Relaxed structures from a DFT study of acetic acid adsorbed on hydroxylated monoclinic ZrO2(-111), with 4.5 bridging OH per nm²

They can include metastable forms and reference structures, such as a clean host or a free molecule. Learned potentials proposed many of the starting structures, and made any amorphous part.

A slab (C2H16O80Zr36), relaxed in r2SCAN+rVV10 with the first 45 atoms held:
134
Lattice="11.9703 0 0 -4.9808 11.1149 0 0 0 31" pbc="T T F"
H 0.136 2.003 5.001
H 6.455 5.707 5.001
H 0.808 9.414 5
H 7.439 2.711 5.131
H 1.79 6.416 5.131
H -3.862 10.115 5.135
O -0.314 2.757 5.399
O 6.005 6.461 5.4
O 0.357 10.167 5.4
O 7.946 3.331 5.665
O 2.297 7.037 5.664
O -3.355 10.739 5.665
O 10.665 0.424 6.316
O 5.014 4.129 6.315
O -0.636 7.834 6.316
O 4.149 0.677 6.63
O 8.146 0.699 6.563
Zr 9.684 2.355 6.648
O -1.501 4.382 6.631
O 2.496 4.404 6.561
Zr 4.033 6.059 6.648
O -3.155 8.109 6.562
O 4.819 8.087 6.63
Zr -1.617 9.764 6.647
Zr 3.741 2.632 7.046
Zr -1.91 6.337 7.046
Zr 4.411 10.042 7.046
Zr 6.226 0.108 7.101
Zr 0.575 3.813 7.1
Zr 6.894 7.518 7.101
O 1.75 2.014 7.175
O 8.07 5.719 7.178
O 2.42 9.424 7.178
Zr 0.501 0.4 7.405
Zr 6.821 4.106 7.405
Zr 1.17 7.811 7.405
O 5.89 2.14 7.743
O 0.24 5.845 7.743
O 6.559 9.55 7.743
O -0.659 2.231 8.026
O 5.661 5.936 8.027
O 0.011 9.641 8.027
O 8.57 3.07 8.241
O 2.919 6.775 8.241
O -2.731 10.48 8.24
O 3.795 3.009 8.983
O -1.863 6.694 8.995
O 4.472 10.421 8.986
O 6.682 0.19 9.309
O 1.024 3.905 9.318
O 7.358 7.595 9.328
O 0.239 0.312 9.546
O 6.571 4.022 9.543
O 0.908 7.721 9.542
Zr 5.557 2.029 9.836
Zr -0.093 5.738 9.847
Zr 6.233 9.44 9.855
O 4.251 0.466 10.037
O 4.922 7.878 10.026
O -1.406 4.165 10.063
Zr -0.276 2.336 10.175
Zr 6.041 6.04 10.175
Zr 0.385 9.74 10.167
Zr 8.62 3.547 10.282
Zr 2.97 7.264 10.256
Zr -2.683 10.957 10.255
O 9.739 1.728 10.434
O 4.087 5.443 10.399
O -1.57 9.127 10.395
Zr 8.425 0.151 10.564
Zr 2.775 3.876 10.575
Zr -2.878 7.561 10.603
O 1.797 1.873 10.855
O 8.098 5.551 10.925
O 2.451 9.282 10.874
O 7.291 1.99 11.102
O 1.653 5.706 11.112
O -4.001 9.401 11.117
O 4.578 2.959 11.415
O -1.097 6.611 11.446
O 5.213 10.316 11.445
O -0.21 2.788 12.202
O 6.084 6.495 12.204
O 0.422 10.159 12.185
O 3.34 7.366 12.396
O -2.319 11.057 12.39
O 8.919 3.615 12.507
O 8.096 0.037 12.66
O 2.453 3.745 12.666
O -3.227 7.449 12.697
Zr 1.545 1.759 13.003
Zr 2.176 9.178 13.024
Zr 7.823 5.472 13.073
O 0.247 0.177 13.274
Zr 7.722 2.003 13.31
Zr 2.144 5.789 13.327
O 0.946 7.575 13.318
Zr -3.565 9.482 13.34
Zr 4.581 3.241 13.364
Zr -1.058 6.964 13.391
Zr 5.242 10.71 13.391
O 5.72 1.422 13.61
O 6.619 3.831 13.585
Zr -1.25 3.583 13.823
O 0.214 5.185 13.839
O 4.181 5.212 13.803
Zr 4.968 7.281 13.787
O -1.478 8.908 13.8
O 6.464 8.906 13.791
Zr -0.697 10.939 13.768
O 9.747 1.581 13.916
O 3.309 1.777 14.14
O -2.324 5.449 14.073
O 3.977 9.207 14.113
O 0.514 2.532 14.721
O 1.081 10.034 14.749
O 6.673 6.332 14.778
O 3.049 6.861 15.037
O -2.664 10.553 15.019
H 1.643 10.685 15.192
H 1.001 3.112 15.312
H 6.435 5.582 15.335
H 1.863 0.2 15.399
H 2.603 7.619 15.435
O 7.605 1.6 15.497
H 6.783 1.837 15.934
O 10.187 3.532 15.889
H 8.428 1.722 16.181
C 10.281 2.718 16.867
O 9.446 1.819 17.101
H 0.246 2.137 17.465
H -0.089 3.858 17.74
C -0.511 2.856 17.789
H -0.792 2.602 18.809

A slab (C2H16O80Zr36), relaxed in r2SCAN+rVV10 with the first 45 atoms held:
134
Lattice="11.9703 0 0 -4.9808 11.1149 0 0 0 31" pbc="T T F"
H 0.136 2.003 5.001
H 6.455 5.707 5.001
H 0.808 9.414 5
H 7.439 2.711 5.131
H 1.79 6.416 5.131
H -3.862 10.115 5.135
O -0.314 2.757 5.399
O 6.005 6.461 5.4
O 0.357 10.167 5.4
O 7.946 3.331 5.665
O 2.297 7.037 5.664
O -3.355 10.739 5.665
O 10.665 0.424 6.316
O 5.014 4.129 6.315
O -0.636 7.834 6.316
O 4.149 0.677 6.63
O 8.146 0.699 6.563
Zr 9.684 2.355 6.648
O -1.501 4.382 6.631
O 2.496 4.404 6.561
Zr 4.033 6.059 6.648
O -3.155 8.109 6.562
O 4.819 8.087 6.63
Zr -1.617 9.764 6.647
Zr 3.741 2.632 7.046
Zr -1.91 6.337 7.046
Zr 4.411 10.042 7.046
Zr 6.226 0.108 7.101
Zr 0.575 3.813 7.1
Zr 6.894 7.518 7.101
O 1.75 2.014 7.175
O 8.07 5.719 7.178
O 2.42 9.424 7.178
Zr 0.501 0.4 7.405
Zr 6.821 4.106 7.405
Zr 1.17 7.811 7.405
O 5.89 2.14 7.743
O 0.24 5.845 7.743
O 6.559 9.55 7.743
O -0.659 2.231 8.026
O 5.661 5.936 8.027
O 0.011 9.641 8.027
O 8.57 3.07 8.241
O 2.919 6.775 8.241
O -2.731 10.48 8.24
O 3.802 3.011 8.987
O -1.854 6.717 8.981
O 4.457 10.401 8.995
O 6.688 0.185 9.33
O 1.034 3.895 9.308
O 7.343 7.611 9.316
O 0.239 0.312 9.542
O 6.558 4.017 9.546
O 0.92 7.727 9.544
Zr -0.092 5.734 9.837
Zr 6.226 9.443 9.846
Zr 5.563 2.031 9.855
O 4.253 0.467 10.025
O -1.399 4.17 10.029
O 4.913 7.87 10.059
Zr -0.285 2.332 10.166
Zr 6.045 6.041 10.177
Zr 0.39 9.745 10.178
Zr 8.619 3.55 10.253
Zr 2.971 7.251 10.282
Zr -2.68 10.97 10.256
O 9.731 1.718 10.398
O 4.091 5.431 10.436
O -1.563 9.147 10.4
Zr 8.422 0.151 10.601
Zr 2.776 3.854 10.566
Zr -2.875 7.581 10.572
O 1.781 1.874 10.874
O 8.118 5.58 10.851
O 2.447 9.255 10.927
O 7.3 1.994 11.115
O 1.644 5.694 11.1
O -3.998 9.413 11.109
O -1.083 6.651 11.414
O 5.218 10.313 11.445
O 4.543 2.897 11.45
O -0.245 2.757 12.185
O 6.114 6.501 12.2
O 0.428 10.2 12.212
O 8.992 3.655 12.386
O -2.314 11.075 12.393
O 3.29 7.32 12.511
O 8.075 0.048 12.695
O 2.447 3.743 12.664
O -3.2 7.455 12.664
Zr 1.51 1.769 13.022
Zr 7.87 5.471 12.999
Zr 2.17 9.168 13.073
O 6.568 3.889 13.243
O 0.271 0.17 13.31
Zr 7.742 2.084 13.328
Zr 2.074 5.71 13.306
Zr -3.512 9.499 13.318
Zr 4.58 3.304 13.397
Zr -1.069 6.956 13.361
Zr 5.258 10.675 13.387
O 0.96 7.537 13.497
O 0.074 5.132 13.621
O 9.821 1.504 13.808
Zr -1.361 3.538 13.768
Zr 5.073 7.293 13.824
O -1.473 8.93 13.781
O 6.525 8.896 13.832
Zr -0.686 10.972 13.798
O 5.816 1.517 13.859
O 4.101 5.282 13.921
O 3.318 1.784 14.106
O -2.338 5.485 14.138
O 3.983 9.17 14.088
O 6.837 6.233 14.716
O 0.415 2.626 14.75
O 1.038 10.024 14.777
O 8.627 3.152 15.016
O -2.616 10.564 15.032
H 0.968 3.281 15.198
H 7.322 6.798 15.323
H 1.55 10.605 15.348
H 1.917 0.204 15.432
H 8.174 3.915 15.393
O 1.96 5.372 15.499
H 1.154 5.651 15.942
O 4.561 7.248 15.893
H 2.79 5.468 16.175
C 4.656 6.427 16.866
O 3.821 5.528 17.095
H 6.578 5.815 17.481
H 6.282 7.549 17.719
C 5.837 6.558 17.787
H 5.547 6.332 18.811

A slab (C2H16O80Zr36), relaxed in r2SCAN+rVV10 with the first 45 atoms held:
134
Lattice="11.9703 0 0 -4.9808 11.1149 0 0 0 31" pbc="T T F"
H 0.136 2.003 5.001
H 6.455 5.707 5.001
H 0.808 9.414 5
H 7.439 2.711 5.131
H 1.79 6.416 5.131
H -3.862 10.115 5.135
O -0.314 2.757 5.399
O 6.005 6.461 5.4
O 0.357 10.167 5.4
O 7.946 3.331 5.665
O 2.297 7.037 5.664
O -3.355 10.739 5.665
O 10.665 0.424 6.316
O 5.014 4.129 6.315
O -0.636 7.834 6.316
O 4.149 0.677 6.63
O 8.146 0.699 6.563
Zr 9.684 2.355 6.648
O -1.501 4.382 6.631
O 2.496 4.404 6.561
Zr 4.033 6.059 6.648
O -3.155 8.109 6.562
O 4.819 8.087 6.63
Zr -1.617 9.764 6.647
Zr 3.741 2.632 7.046
Zr -1.91 6.337 7.046
Zr 4.411 10.042 7.046
Zr 6.226 0.108 7.101
Zr 0.575 3.813 7.1
Zr 6.894 7.518 7.101
O 1.75 2.014 7.175
O 8.07 5.719 7.178
O 2.42 9.424 7.178
Zr 0.501 0.4 7.405
Zr 6.821 4.106 7.405
Zr 1.17 7.811 7.405
O 5.89 2.14 7.743
O 0.24 5.845 7.743
O 6.559 9.55 7.743
O -0.659 2.231 8.026
O 5.661 5.936 8.027
O 0.011 9.641 8.027
O 8.57 3.07 8.241
O 2.919 6.775 8.241
O -2.731 10.48 8.24
O 3.795 3.008 8.983
O -1.857 6.714 8.994
O 4.471 10.435 8.995
O 6.691 0.189 9.316
O 1.03 3.902 9.303
O 7.353 7.604 9.336
O 0.243 0.312 9.541
O 6.567 4.021 9.544
O 0.912 7.726 9.548
Zr 5.568 2.023 9.84
Zr -0.095 5.736 9.846
Zr 6.209 9.457 9.889
O 4.251 0.465 10.027
O -1.412 4.171 10.017
O 4.914 7.878 10.027
Zr -0.27 2.328 10.122
Zr 6.04 6.046 10.169
Zr 0.396 9.75 10.168
Zr 8.614 3.553 10.271
Zr 2.967 7.264 10.258
Zr -2.675 10.954 10.253
O 9.756 1.742 10.447
O 4.084 5.44 10.398
O -1.561 9.126 10.412
Zr 8.458 0.15 10.61
Zr 2.777 3.872 10.572
Zr -2.88 7.561 10.599
O 1.793 1.868 10.86
O 8.092 5.57 10.906
O 2.456 9.294 10.892
O 7.298 1.981 11.101
O 1.646 5.697 11.106
O -3.993 9.404 11.121
O 4.56 2.938 11.42
O -1.112 6.574 11.465
O 5.215 10.318 11.49
O -0.159 2.904 12.12
O 6.08 6.491 12.204
O 0.429 10.191 12.189
O 8.917 3.662 12.449
O 3.325 7.355 12.384
O -2.308 11.075 12.392
O 8.127 0.064 12.732
O 2.446 3.748 12.677
O -3.215 7.443 12.713
Zr 1.556 1.765 13.003
Zr 2.181 9.183 13.025
Zr 7.817 5.478 13.061
O 0.237 0.22 13.223
Zr 7.707 2.038 13.338
Zr 2.142 5.801 13.317
O 0.93 7.589 13.3
Zr -3.575 9.499 13.319
Zr 4.571 3.253 13.367
Zr -1.064 6.968 13.404
O 6.598 3.853 13.479
Zr 5.245 10.739 13.542
O 5.709 1.439 13.639
Zr -1.233 3.589 13.629
O 4.178 5.228 13.778
Zr 4.964 7.269 13.784
O -1.479 8.915 13.811
O 6.492 8.913 13.805
Zr -0.694 10.947 13.772
O 9.791 1.737 13.873
O 0.214 5.206 13.857
O -2.329 5.405 14.138
O 3.98 9.151 14.079
O 3.286 1.782 14.152
O 0.406 2.587 14.726
O 6.692 6.329 14.773
O 1.085 10.044 14.755
O 3.023 6.851 15.032
O -2.704 10.55 15.017
H 0.925 3.255 15.189
H 1.644 10.717 15.17
H 7.197 6.937 15.323
H 1.811 0.185 15.404
H 2.578 7.607 15.432
O 7.734 1.71 15.456
O 5.496 10.945 15.735
H 6.935 1.878 15.962
H 8.813 1.61 16.186
C 10.578 0.693 16.632
O 9.709 1.604 16.863
H 0.479 1.484 17.159
C -0.189 0.699 17.523
H -4.652 10.859 17.476
H 11.504 0.947 18.546

A slab (C2H16O80Zr36), relaxed in r2SCAN+rVV10 with the first 45 atoms held:
134
Lattice="11.9703 0 0 -4.9808 11.1149 0 0 0 31" pbc="T T F"
H 0.136 2.003 5.001
H 6.455 5.707 5.001
H 0.808 9.414 5
H 7.439 2.711 5.131
H 1.79 6.416 5.131
H -3.862 10.115 5.135
O -0.314 2.757 5.399
O 6.005 6.461 5.4
O 0.357 10.167 5.4
O 7.946 3.331 5.665
O 2.297 7.037 5.664
O -3.355 10.739 5.665
O 10.665 0.424 6.316
O 5.014 4.129 6.315
O -0.636 7.834 6.316
O 4.149 0.677 6.63
O 8.146 0.699 6.563
Zr 9.684 2.355 6.648
O -1.501 4.382 6.631
O 2.496 4.404 6.561
Zr 4.033 6.059 6.648
O -3.155 8.109 6.562
O 4.819 8.087 6.63
Zr -1.617 9.764 6.647
Zr 3.741 2.632 7.046
Zr -1.91 6.337 7.046
Zr 4.411 10.042 7.046
Zr 6.226 0.108 7.101
Zr 0.575 3.813 7.1
Zr 6.894 7.518 7.101
O 1.75 2.014 7.175
O 8.07 5.719 7.178
O 2.42 9.424 7.178
Zr 0.501 0.4 7.405
Zr 6.821 4.106 7.405
Zr 1.17 7.811 7.405
O 5.89 2.14 7.743
O 0.24 5.845 7.743
O 6.559 9.55 7.743
O -0.659 2.231 8.026
O 5.661 5.936 8.027
O 0.011 9.641 8.027
O 8.57 3.07 8.241
O 2.919 6.775 8.241
O -2.731 10.48 8.24
O 3.801 3.014 8.987
O -1.854 6.716 8.983
O 4.456 10.398 8.995
O 6.685 0.182 9.329
O 1.034 3.898 9.311
O 7.344 7.611 9.314
O 0.238 0.31 9.542
O 6.56 4.017 9.544
O 0.92 7.727 9.543
Zr -0.09 5.737 9.845
Zr 6.225 9.44 9.846
Zr 5.56 2.031 9.854
O 4.253 0.466 10.03
O -1.398 4.173 10.034
O 4.914 7.869 10.064
Zr -0.283 2.331 10.163
Zr 6.051 6.037 10.162
Zr 0.388 9.742 10.175
Zr 8.62 3.551 10.253
Zr 2.969 7.245 10.286
Zr -2.682 10.972 10.257
O 9.728 1.716 10.394
O 4.098 5.431 10.437
O -1.567 9.152 10.395
Zr 8.42 0.15 10.598
Zr 2.774 3.861 10.572
Zr -2.872 7.581 10.577
O 1.783 1.876 10.876
O 8.123 5.58 10.853
O 2.443 9.251 10.93
O 7.297 1.992 11.111
O 1.649 5.697 11.109
O -4.001 9.411 11.113
O 4.541 2.895 11.45
O -1.074 6.678 11.418
O 5.214 10.31 11.446
O -0.255 2.736 12.174
O 6.132 6.507 12.182
O 0.422 10.184 12.215
O 8.988 3.657 12.383
O -2.325 11.074 12.397
O 3.28 7.321 12.519
O 8.066 0.043 12.694
O 2.454 3.745 12.668
O -3.199 7.452 12.67
Zr 1.496 1.776 13.025
Zr 7.875 5.471 13.009
Zr 2.158 9.167 13.074
O 6.564 3.886 13.215
O 0.267 0.171 13.335
Zr 7.734 2.085 13.319
Zr -3.516 9.496 13.322
Zr 4.581 3.308 13.393
Zr 2.059 5.691 13.368
Zr -1.064 6.949 13.375
Zr 5.25 10.68 13.384
O 0.058 5.119 13.528
O 0.974 7.525 13.572
O 9.811 1.505 13.801
Zr -1.367 3.537 13.762
Zr 5.079 7.289 13.759
O -1.472 8.934 13.779
O 6.505 8.898 13.807
Zr -0.699 10.969 13.799
O 5.811 1.52 13.86
O 4.12 5.301 13.921
O 3.313 1.787 14.113
O -2.339 5.485 14.146
O 3.966 9.181 14.123
O 0.399 2.663 14.725
O 6.784 6.229 14.694
O 1.041 10.047 14.784
O 8.608 3.149 15.008
O -2.619 10.559 15.038
H 0.912 3.419 15.075
H 1.542 10.707 15.275
H 1.901 0.195 15.43
H 8.155 3.898 15.412
O 1.901 4.963 15.458
H 7.174 6.662 15.456
O 4.516 7.34 15.905
H 4.002 8.139 16.066
H 4.037 6.532 16.357
C 2.568 4.693 16.528
H 2.585 2.57 16.569
O 3.446 5.414 17.025
C 2.244 3.389 17.21
H 1.167 3.269 17.33
H 2.745 3.331 18.172

A slab (C2H16O80Zr36), relaxed in r2SCAN+rVV10 with the first 45 atoms held:
134
Lattice="11.9703 0 0 -4.9808 11.1149 0 0 0 31" pbc="T T F"
H 0.136 2.003 5.001
H 6.455 5.707 5.001
H 0.808 9.414 5
H 7.439 2.711 5.131
H 1.79 6.416 5.131
H -3.862 10.115 5.135
O -0.314 2.757 5.399
O 6.005 6.461 5.4
O 0.357 10.167 5.4
O 7.946 3.331 5.665
O 2.297 7.037 5.664
O -3.355 10.739 5.665
O 10.665 0.424 6.316
O 5.014 4.129 6.315
O -0.636 7.834 6.316
O 4.149 0.677 6.63
O 8.146 0.699 6.563
Zr 9.684 2.355 6.648
O -1.501 4.382 6.631
O 2.496 4.404 6.561
Zr 4.033 6.059 6.648
O -3.155 8.109 6.562
O 4.819 8.087 6.63
Zr -1.617 9.764 6.647
Zr 3.741 2.632 7.046
Zr -1.91 6.337 7.046
Zr 4.411 10.042 7.046
Zr 6.226 0.108 7.101
Zr 0.575 3.813 7.1
Zr 6.894 7.518 7.101
O 1.75 2.014 7.175
O 8.07 5.719 7.178
O 2.42 9.424 7.178
Zr 0.501 0.4 7.405
Zr 6.821 4.106 7.405
Zr 1.17 7.811 7.405
O 5.89 2.14 7.743
O 0.24 5.845 7.743
O 6.559 9.55 7.743
O -0.659 2.231 8.026
O 5.661 5.936 8.027
O 0.011 9.641 8.027
O 8.57 3.07 8.241
O 2.919 6.775 8.241
O -2.731 10.48 8.24
O 3.797 3.012 8.982
O -1.862 6.697 8.992
O 4.472 10.425 8.985
O 6.683 0.19 9.309
O 1.024 3.903 9.317
O 7.355 7.596 9.324
O 0.237 0.314 9.546
O 6.569 4.022 9.544
O 0.909 7.722 9.542
Zr 5.557 2.029 9.835
Zr -0.091 5.738 9.845
Zr 6.231 9.442 9.855
O 4.25 0.464 10.029
O 4.92 7.877 10.021
O -1.405 4.165 10.058
Zr -0.275 2.336 10.176
Zr 6.04 6.042 10.176
Zr 0.384 9.742 10.169
Zr 8.621 3.551 10.282
Zr 2.97 7.264 10.258
Zr -2.684 10.961 10.256
O 9.741 1.729 10.439
O 4.091 5.44 10.407
O -1.568 9.13 10.4
Zr 8.425 0.15 10.563
Zr 2.774 3.872 10.574
Zr -2.879 7.565 10.594
O 1.797 1.873 10.857
O 8.093 5.557 10.917
O 2.45 9.283 10.876
O 7.293 1.99 11.099
O 1.655 5.706 11.109
O -4.002 9.404 11.109
O 4.567 2.934 11.417
O -1.101 6.61 11.436
O 5.204 10.311 11.445
O -0.199 2.798 12.203
O 6.085 6.518 12.21
O 0.428 10.179 12.192
O 3.346 7.369 12.399
O -2.315 11.059 12.391
O 8.938 3.624 12.503
O 8.093 0.042 12.663
O 2.455 3.748 12.663
O -3.219 7.459 12.683
Zr 1.549 1.763 13.012
Zr 2.183 9.178 13.024
Zr 7.819 5.48 13.066
O 0.242 0.176 13.238
Zr 7.732 2.014 13.295
Zr 2.139 5.79 13.325
O 0.945 7.58 13.291
Zr -3.572 9.484 13.334
Zr 4.579 3.249 13.362
Zr -1.059 6.973 13.376
Zr 5.241 10.718 13.391
O 6.604 3.84 13.473
O 5.735 1.425 13.682
Zr -1.236 3.586 13.822
O 0.204 5.204 13.821
O 4.179 5.216 13.8
Zr 4.971 7.273 13.799
O -1.478 8.913 13.809
O 6.461 8.922 13.8
Zr -0.7 10.939 13.772
O 9.727 1.592 13.923
O 3.31 1.772 14.138
O -2.33 5.461 14.073
O 3.977 9.208 14.12
O 0.484 2.526 14.696
O 6.716 6.347 14.762
O 1.07 9.997 14.761
O 3.036 6.863 15.036
O -2.684 10.552 15.018
H 1.621 10.587 15.287
H 1.84 0.189 15.412
H 2.59 7.62 15.432
H 0.818 2.893 15.517
H 6.702 5.725 15.5
O 7.542 1.956 15.551
H 6.586 1.973 15.678
O 10.305 3.65 15.934
H 7.903 2.811 16.02
C 9.458 4.412 16.518
O 8.236 4.151 16.576
H -0.984 5.878 16.886
H -2.67 6.485 16.974
C -2.003 5.652 17.195
H -2.02 5.497 18.276

A slab (C2H16O80Zr36), relaxed in r2SCAN+rVV10 with the first 45 atoms held:
134
Lattice="11.9703 0 0 -4.9808 11.1149 0 0 0 31" pbc="T T F"
H 0.136 2.003 5.001
H 6.455 5.707 5.001
H 0.808 9.414 5
H 7.439 2.711 5.131
H 1.79 6.416 5.131
H -3.862 10.115 5.135
O -0.314 2.757 5.399
O 6.005 6.461 5.4
O 0.357 10.167 5.4
O 7.946 3.331 5.665
O 2.297 7.037 5.664
O -3.355 10.739 5.665
O 10.665 0.424 6.316
O 5.014 4.129 6.315
O -0.636 7.834 6.316
O 4.149 0.677 6.63
O 8.146 0.699 6.563
Zr 9.684 2.355 6.648
O -1.501 4.382 6.631
O 2.496 4.404 6.561
Zr 4.033 6.059 6.648
O -3.155 8.109 6.562
O 4.819 8.087 6.63
Zr -1.617 9.764 6.647
Zr 3.741 2.632 7.046
Zr -1.91 6.337 7.046
Zr 4.411 10.042 7.046
Zr 6.226 0.108 7.101
Zr 0.575 3.813 7.1
Zr 6.894 7.518 7.101
O 1.75 2.014 7.175
O 8.07 5.719 7.178
O 2.42 9.424 7.178
Zr 0.501 0.4 7.405
Zr 6.821 4.106 7.405
Zr 1.17 7.811 7.405
O 5.89 2.14 7.743
O 0.24 5.845 7.743
O 6.559 9.55 7.743
O -0.659 2.231 8.026
O 5.661 5.936 8.027
O 0.011 9.641 8.027
O 8.57 3.07 8.241
O 2.919 6.775 8.241
O -2.731 10.48 8.24
O 3.801 3.026 8.993
O -1.857 6.711 8.983
O 4.463 10.417 8.996
O 6.684 0.194 9.335
O 1.039 3.893 9.314
O 7.35 7.607 9.305
O 0.243 0.315 9.547
O 6.563 4.017 9.542
O 0.917 7.726 9.543
Zr -0.083 5.727 9.839
Zr 6.225 9.441 9.849
Zr 5.541 2.047 9.888
O 4.244 0.469 10.026
O -1.399 4.17 10.034
O 4.908 7.876 10.022
Zr 6.05 6.032 10.122
Zr -0.273 2.339 10.168
Zr 0.391 9.751 10.167
Zr 8.625 3.541 10.256
Zr 2.962 7.258 10.272
Zr -2.683 10.968 10.258
O 9.74 1.715 10.408
O 4.104 5.449 10.446
O -1.567 9.146 10.397
Zr 8.421 0.15 10.601
Zr 2.805 3.857 10.607
Zr -2.873 7.578 10.574
O 1.787 1.883 10.892
O 8.114 5.571 10.864
O 2.444 9.274 10.906
O 7.309 1.991 11.123
O 1.644 5.688 11.102
O -4.003 9.402 11.109
O -1.08 6.656 11.419
O 4.545 2.916 11.483
O 5.212 10.281 11.469
O 6.159 6.601 12.121
O -0.244 2.772 12.188
O 0.436 10.198 12.196
O 8.986 3.658 12.395
O -2.321 11.057 12.388
O 3.247 7.366 12.451
O 8.085 0.026 12.715
O 2.476 3.77 12.727
O -3.201 7.45 12.677
Zr 1.507 1.773 13.027
Zr 7.872 5.464 13.005
Zr 2.17 9.191 13.063
O 6.557 3.919 13.236
O 0.266 0.174 13.312
Zr 7.719 2.077 13.332
Zr 2.054 5.739 13.348
Zr -3.502 9.502 13.325
Zr -1.08 6.95 13.367
Zr 5.259 10.667 13.41
Zr 4.568 3.326 13.531
O 0.053 5.138 13.623
Zr 5.086 7.29 13.628
O 0.955 7.557 13.563
O 5.8 1.489 13.747
O 9.823 1.5 13.807
Zr -1.368 3.529 13.771
O -1.468 8.921 13.799
Zr -0.682 10.991 13.774
O 4.137 5.443 13.88
O 6.542 8.905 13.86
O 3.299 1.754 14.085
O 4.001 9.096 14.129
O -2.366 5.484 14.153
O 6.724 6.292 14.729
O 0.414 2.637 14.755
O 1.024 10.042 14.774
O 8.603 3.136 15.017
O -2.612 10.559 15.037
H 0.981 3.308 15.162
H 7.241 6.967 15.183
H 0.772 9.287 15.317
H 1.926 0.203 15.434
H 8.138 3.885 15.406
O 2.072 5.358 15.454
O 4.851 3.52 15.727
H 1.259 5.487 15.949
H 3.187 5.261 16.212
C 4.942 4.368 16.634
O 4.058 5.266 16.879
H 6.816 5.157 17.141
H 6.656 3.425 17.49
C 6.145 4.384 17.524
H 5.872 4.653 18.543

A slab (C2H16O80Zr36), relaxed in r2SCAN+rVV10 with the first 45 atoms held:
134
Lattice="11.9703 0 0 -4.9808 11.1149 0 0 0 31" pbc="T T F"
H 0.136 2.003 5.001
H 6.455 5.707 5.001
H 0.808 9.414 5
H 7.439 2.711 5.131
H 1.79 6.416 5.131
H -3.862 10.115 5.135
O -0.314 2.757 5.399
O 6.005 6.461 5.4
O 0.357 10.167 5.4
O 7.946 3.331 5.665
O 2.297 7.037 5.664
O -3.355 10.739 5.665
O 10.665 0.424 6.316
O 5.014 4.129 6.315
O -0.636 7.834 6.316
O 4.149 0.677 6.63
O 8.146 0.699 6.563
Zr 9.684 2.355 6.648
O -1.501 4.382 6.631
O 2.496 4.404 6.561
Zr 4.033 6.059 6.648
O -3.155 8.109 6.562
O 4.819 8.087 6.63
Zr -1.617 9.764 6.647
Zr 3.741 2.632 7.046
Zr -1.91 6.337 7.046
Zr 4.411 10.042 7.046
Zr 6.226 0.108 7.101
Zr 0.575 3.813 7.1
Zr 6.894 7.518 7.101
O 1.75 2.014 7.175
O 8.07 5.719 7.178
O 2.42 9.424 7.178
Zr 0.501 0.4 7.405
Zr 6.821 4.106 7.405
Zr 1.17 7.811 7.405
O 5.89 2.14 7.743
O 0.24 5.845 7.743
O 6.559 9.55 7.743
O -0.659 2.231 8.026
O 5.661 5.936 8.027
O 0.011 9.641 8.027
O 8.57 3.07 8.241
O 2.919 6.775 8.241
O -2.731 10.48 8.24
O 3.793 3.008 8.982
O -1.863 6.691 8.997
O 4.471 10.417 8.987
O 6.681 0.187 9.31
O 1.025 3.909 9.319
O 7.357 7.593 9.329
O 0.238 0.31 9.546
O 6.57 4.023 9.544
O 0.909 7.721 9.54
Zr 5.555 2.03 9.839
Zr -0.092 5.738 9.847
Zr 6.233 9.44 9.856
O 4.252 0.464 10.045
O 4.923 7.875 10.033
O -1.405 4.168 10.065
Zr -0.274 2.337 10.178
Zr 6.041 6.038 10.178
Zr 0.384 9.739 10.166
Zr 8.622 3.546 10.282
Zr 2.971 7.262 10.254
Zr -2.686 10.958 10.251
O 9.743 1.725 10.43
O 4.084 5.446 10.396
O -1.574 9.128 10.39
Zr 8.429 0.15 10.563
Zr 2.775 3.877 10.578
Zr -2.878 7.56 10.604
O 1.798 1.871 10.852
O 8.099 5.551 10.925
O 2.451 9.279 10.874
O 7.3 1.988 11.092
O 1.65 5.714 11.122
O -4.003 9.399 11.117
O 4.567 2.965 11.407
O -1.081 6.627 11.45
O 5.212 10.305 11.45
O -0.205 2.791 12.199
O 6.08 6.486 12.213
O 0.42 10.119 12.192
O 3.314 7.376 12.403
O -2.319 11.056 12.385
O 8.931 3.62 12.508
O 8.087 0.021 12.656
O 2.443 3.744 12.665
O -3.223 7.451 12.695
Zr 1.537 1.766 13.001
Zr 2.186 9.181 13.014
Zr 7.82 5.454 13.075
O 0.245 0.174 13.245
Zr 7.706 1.995 13.3
Zr 2.146 5.79 13.331
Zr -3.566 9.483 13.336
Zr 4.582 3.239 13.362
Zr -1.06 6.96 13.396
O 0.958 7.589 13.446
Zr 5.244 10.711 13.396
O 5.701 1.386 13.502
O 6.609 3.813 13.506
O 4.18 5.219 13.746
Zr -0.715 10.963 13.746
Zr -1.263 3.578 13.827
O 0.202 5.183 13.826
Zr 4.973 7.264 13.801
O -1.484 8.902 13.839
O 9.76 1.573 13.857
O 6.483 8.918 13.858
O 3.304 1.783 14.139
O -2.339 5.464 14.097
O 3.982 9.185 14.111
O 0.503 2.524 14.718
O 6.686 6.308 14.771
O 1.048 10.104 14.802
O -2.68 10.565 15.018
O 3.109 6.827 15.061
H 0.989 3.063 15.348
H 1.846 0.212 15.396
O 7.516 1.428 15.422
H 7.193 6.828 15.401
H 0.787 9.372 15.372
H 6.999 0.61 15.527
H 2.703 7.6 15.465
O 10.109 3.439 15.857
H 8.346 1.44 16.031
C 10.27 2.553 16.778
O 9.535 1.566 16.933
H 0.204 1.993 17.52
H -0.109 3.743 17.626
C -0.55 2.754 17.731
H -0.888 2.596 18.755
